Relaxed structures: Fd-3m C(100) on P-4m2 Ga2AsP(001) [zincblende (100)]

5 cells of C(100) on 2 of Ga2AsP(001), with [031] along [110]; the film is strained by −1.7% and −1.7% in the plane and +0.4% along its normal. The learned potential PET-MAD placed the film on the substrate, for up to three pairs of terminations. DFT then relaxed up to 6 Å on each side of the interface, with the rest of the substrate held and the rest of the film rigid, and the same atoms of each slab alone.

The interface (As8C80Ga16H10P8), relaxed in r2SCAN+rVV10:
122
Lattice="3.9122 3.9122 0 -3.9122 3.9122 0 0 0 50.4" pbc="T T F"
Ga -1.956 3.915 7.39
As 0.32 3.918 7.503
As 3.59 3.916 7.509
Ga -0.001 1.961 9.032
Ga 0.001 5.872 9.035
P -1.954 1.963 10.408
P -1.957 5.862 10.409
Ga -1.956 3.912 11.739
Ga 1.956 3.912 11.739
As 0 0 13.178
As 0 3.912 13.178
Ga 0 1.956 14.617
Ga 0 5.868 14.617
P -1.956 1.956 15.959
P 1.956 1.956 15.959
Ga -1.956 3.912 17.3
Ga 1.956 3.912 17.3
As 0 0 18.739
As 0 3.912 18.739
Ga 0 1.956 20.178
Ga 0 5.868 20.178
P -1.956 1.956 21.52
P 1.956 1.956 21.52
Ga -1.887 3.901 22.86
Ga 1.898 3.922 22.861
As -3.905 3.909 24.15
As 0.007 3.905 24.448
Ga 0.024 1.797 25.746
Ga 0.033 6.016 25.74
Ga -1.931 1.95 27.274
P 2.509 3.453 27.397
P -2.438 4.366 27.399
C -3.877 3.911 28.611
C -0.406 2.47 28.734
C 0.472 5.347 28.734
C 1.281 3.003 28.762
C -1.215 4.816 28.766
C -0.319 1.185 29.533
C 0.385 6.634 29.532
C -1.056 3.542 29.588
C 1.125 4.277 29.59
C -1.925 5.864 29.619
C -2.3 3.114 30.417
C 2.368 4.707 30.422
C 0.832 1.512 30.502
C -0.768 6.308 30.501
C 0.034 3.91 30.561
C -1.925 1.955 31.337
C 0.428 2.719 31.395
C 2.764 3.544 31.367
C -2.704 4.273 31.366
C -0.363 5.099 31.393
C -0.751 2.335 32.265
C 1.598 3.131 32.273
C -3.882 3.909 32.268
C -1.535 4.69 32.27
C 0.815 5.482 32.264
C -0.359 1.171 33.162
C -1.142 3.518 33.162
C 1.206 4.301 33.162
C -1.924 5.865 33.162
C 0.423 6.648 33.162
C 0.814 1.562 34.056
C -2.315 3.127 34.056
C 0.032 3.909 34.056
C 2.379 4.692 34.056
C -0.751 6.257 34.056
C -1.924 1.953 34.949
C 0.423 2.736 34.949
C 2.771 3.518 34.949
C -2.707 4.301 34.949
C -0.359 5.083 34.949
C -0.75 2.344 35.842
C 1.597 3.127 35.842
C -3.88 3.909 35.842
C -1.533 4.692 35.842
C 0.814 5.474 35.842
C -0.359 1.171 36.736
C -1.142 3.518 36.736
C 1.206 4.301 36.736
C -1.924 5.865 36.736
C 0.423 6.648 36.736
C 0.814 1.562 37.629
C -2.315 3.127 37.629
C 0.032 3.909 37.629
C 2.379 4.692 37.629
C -0.751 6.257 37.629
C -1.925 1.953 38.518
C 0.422 2.736 38.518
C 2.77 3.518 38.518
C -2.707 4.301 38.518
C -0.36 5.083 38.518
C -0.751 2.345 39.41
C 1.596 3.128 39.41
C -3.881 3.91 39.41
C -1.533 4.693 39.41
C 0.814 5.475 39.41
C -0.362 1.171 40.296
C -1.144 3.518 40.296
C 1.203 4.3 40.296
C -1.927 5.865 40.296
C 0.421 6.648 40.296
C 0.81 1.562 41.198
C -2.32 3.127 41.198
C 0.028 3.909 41.198
C 2.375 4.691 41.198
C -0.755 6.256 41.198
C -1.786 2.001 42.037
C 0.562 2.783 42.037
C 2.909 3.566 42.037
C -2.568 4.348 42.037
C -0.221 5.131 42.037
H -0.827 2.317 42.278
H 1.52 3.1 42.278
H 3.867 3.882 42.278
H -1.61 4.665 42.278
H 0.738 5.447 42.278
H 0.207 2.671 43.063
H 2.554 3.453 43.063
H -2.923 4.235 43.063
H -0.575 5.018 43.063
H 1.772 5.8 43.063

The strained slab of Fd-3m C(100) alone (C80H10), relaxed in r2SCAN+rVV10:
90
Lattice="3.9122 3.9122 0 -3.9122 3.9122 0 0 0 28" pbc="T T F"
C 0.065 7.709 6.784
C -0.051 2.421 6.982
C 1.254 2.862 6.986
C -0.87 4.787 6.978
C 0.437 5.229 6.993
C -0.125 1.062 7.629
C 0.535 6.598 7.613
C -0.896 3.454 7.67
C 1.281 4.194 7.676
C -1.765 5.781 7.679
C -2.137 3.031 8.504
C 2.521 4.617 8.507
C 1.018 1.401 8.625
C -0.635 6.248 8.621
C 0.192 3.824 8.711
C -1.759 1.87 9.426
C 0.601 2.627 9.521
C 2.921 3.475 9.482
C -2.527 4.179 9.483
C -0.208 5.024 9.518
C -0.589 2.249 10.373
C 1.763 3.046 10.393
C -3.715 3.825 10.377
C -1.371 4.604 10.392
C 0.981 5.402 10.372
C -0.194 1.087 11.274
C -0.977 3.434 11.274
C 1.37 4.217 11.274
C -1.759 5.782 11.274
C 0.588 6.564 11.274
C 0.979 1.478 12.167
C -2.151 3.043 12.167
C 0.197 3.826 12.167
C 2.544 4.608 12.167
C -0.586 6.173 12.167
C -1.759 1.87 13.061
C 0.588 2.652 13.061
C 2.935 3.434 13.061
C -2.542 4.217 13.061
C -0.194 4.999 13.061
C -0.586 2.261 13.954
C 1.762 3.043 13.954
C -3.715 3.826 13.954
C -1.368 4.608 13.954
C 0.979 5.391 13.954
C -0.194 1.087 14.847
C -0.977 3.434 14.847
C 1.37 4.217 14.847
C -1.759 5.782 14.847
C 0.588 6.564 14.847
C 0.979 1.478 15.741
C -2.151 3.043 15.741
C 0.197 3.826 15.741
C 2.544 4.608 15.741
C -0.586 6.173 15.741
C -1.76 1.87 16.63
C 0.587 2.652 16.63
C 2.935 3.435 16.63
C -2.542 4.217 16.63
C -0.195 5 16.63
C -0.586 2.262 17.522
C 1.761 3.044 17.522
C -3.716 3.826 17.522
C -1.369 4.609 17.522
C 0.979 5.391 17.522
C -0.197 1.087 18.408
C -0.979 3.434 18.408
C 1.368 4.217 18.408
C -1.762 5.782 18.408
C 0.586 6.564 18.408
C 0.975 1.478 19.31
C -2.155 3.043 19.31
C 0.193 3.825 19.31
C 2.54 4.608 19.31
C -0.59 6.173 19.31
C -1.621 1.917 20.148
C 0.727 2.7 20.148
C 3.074 3.482 20.148
C -2.403 4.265 20.148
C -0.056 5.047 20.148
H -0.662 2.234 20.389
H 1.685 3.016 20.389
H -3.792 3.798 20.389
H -1.445 4.581 20.389
H 0.902 5.363 20.389
H 0.372 2.587 21.175
H 2.719 3.369 21.175
H -2.758 4.152 21.175
H -0.411 4.934 21.175
H 1.937 5.717 21.175

The interface (As8C80Ga16H10P8), relaxed in r2SCAN+rVV10:
122
Lattice="3.9122 3.9122 0 -3.9122 3.9122 0 0 0 50.4" pbc="T T F"
Ga -0.003 5.868 7.319
P -1.734 1.958 7.433
P 1.727 1.96 7.435
Ga -1.958 3.914 8.861
Ga 1.952 3.914 8.864
As -0.003 0.003 10.324
As -0.002 3.91 10.326
Ga 0 1.956 11.749
Ga 0 5.868 11.749
P -1.956 1.956 13.09
P 1.956 1.956 13.09
Ga -1.956 3.912 14.432
Ga 1.956 3.912 14.432
As 0 0 15.871
As 0 3.912 15.871
Ga 0 1.956 17.31
Ga 0 5.868 17.31
P -1.956 1.956 18.652
P 1.956 1.956 18.652
Ga -1.956 3.912 19.993
Ga 1.956 3.912 19.993
As 0 0 21.432
As 0 3.912 21.432
Ga 0.043 1.958 22.867
Ga -0.044 5.866 22.867
P 1.955 5.868 24.101
P 1.955 1.956 24.31
Ga -2.082 3.808 25.551
Ga 2.078 4.017 25.551
As -0.479 2.459 27.257
Ga 3.91 3.912 27.276
As 0.474 5.365 27.257
C 1.953 5.87 28.613
C 2.391 3.4 28.743
C -2.394 4.428 28.74
C 0.76 2.873 28.768
C -0.761 4.947 28.773
C -2.311 3.137 29.529
C 2.31 4.693 29.531
C 0.864 1.589 29.591
C 0.001 3.91 29.607
C -0.87 6.235 29.591
C -0.38 1.163 30.42
C 0.378 6.658 30.415
C -1.152 3.468 30.496
C 1.152 4.359 30.497
C 1.954 1.954 30.566
C -0.001 7.821 31.331
C -0.776 2.324 31.366
C 1.559 3.149 31.395
C -1.562 4.674 31.398
C 0.775 5.503 31.367
C -1.956 1.956 32.262
C 0.389 2.737 32.271
C 2.74 3.53 32.261
C -2.745 4.293 32.261
C -0.391 5.088 32.271
C 0.781 1.565 33.157
C -2.349 3.13 33.157
C -0.001 3.912 33.157
C 2.346 4.695 33.157
C -0.784 6.26 33.157
C -0.393 1.174 34.051
C 1.955 1.956 34.051
C -1.175 3.521 34.051
C 1.172 4.303 34.051
C 0.39 6.651 34.051
C -0.784 2.347 34.944
C 1.563 3.13 34.944
C 3.911 3.912 34.944
C -1.566 4.695 34.944
C 0.781 5.477 34.944
C 0.39 2.739 35.837
C 2.737 3.521 35.837
C -2.74 4.303 35.837
C -0.393 5.086 35.837
C 1.955 5.868 35.837
C 0.781 1.565 36.731
C -2.349 3.13 36.731
C -0.001 3.912 36.731
C 2.346 4.695 36.731
C -0.784 6.26 36.731
C -0.393 1.174 37.624
C 1.955 1.956 37.624
C -1.175 3.521 37.624
C 1.172 4.303 37.624
C 0.39 6.651 37.624
C -0.785 2.348 38.513
C 1.563 3.13 38.513
C 3.91 3.912 38.513
C -1.567 4.695 38.513
C 0.78 5.477 38.513
C 0.389 2.739 39.405
C 2.737 3.522 39.405
C -2.74 4.304 39.405
C -0.393 5.087 39.405
C 1.954 5.869 39.405
C 0.778 1.565 40.291
C -2.351 3.13 40.291
C -0.004 3.912 40.291
C 2.343 4.694 40.291
C -0.786 6.259 40.291
C -0.397 1.173 41.194
C 1.95 1.956 41.194
C -1.179 3.521 41.194
C 1.168 4.303 41.194
C 0.385 6.651 41.194
C -0.645 2.395 42.032
C 1.702 3.178 42.032
C -3.775 3.96 42.032
C -1.428 4.742 42.032
C 0.92 5.525 42.032
H 0.313 2.711 42.273
H 2.66 3.494 42.273
H -2.817 4.276 42.273
H -0.469 5.059 42.273
H 1.878 5.841 42.273
H -1 2.282 43.059
H 1.347 3.065 43.059
H 3.695 3.847 43.059
H -1.782 4.63 43.059
H 0.565 5.412 43.059
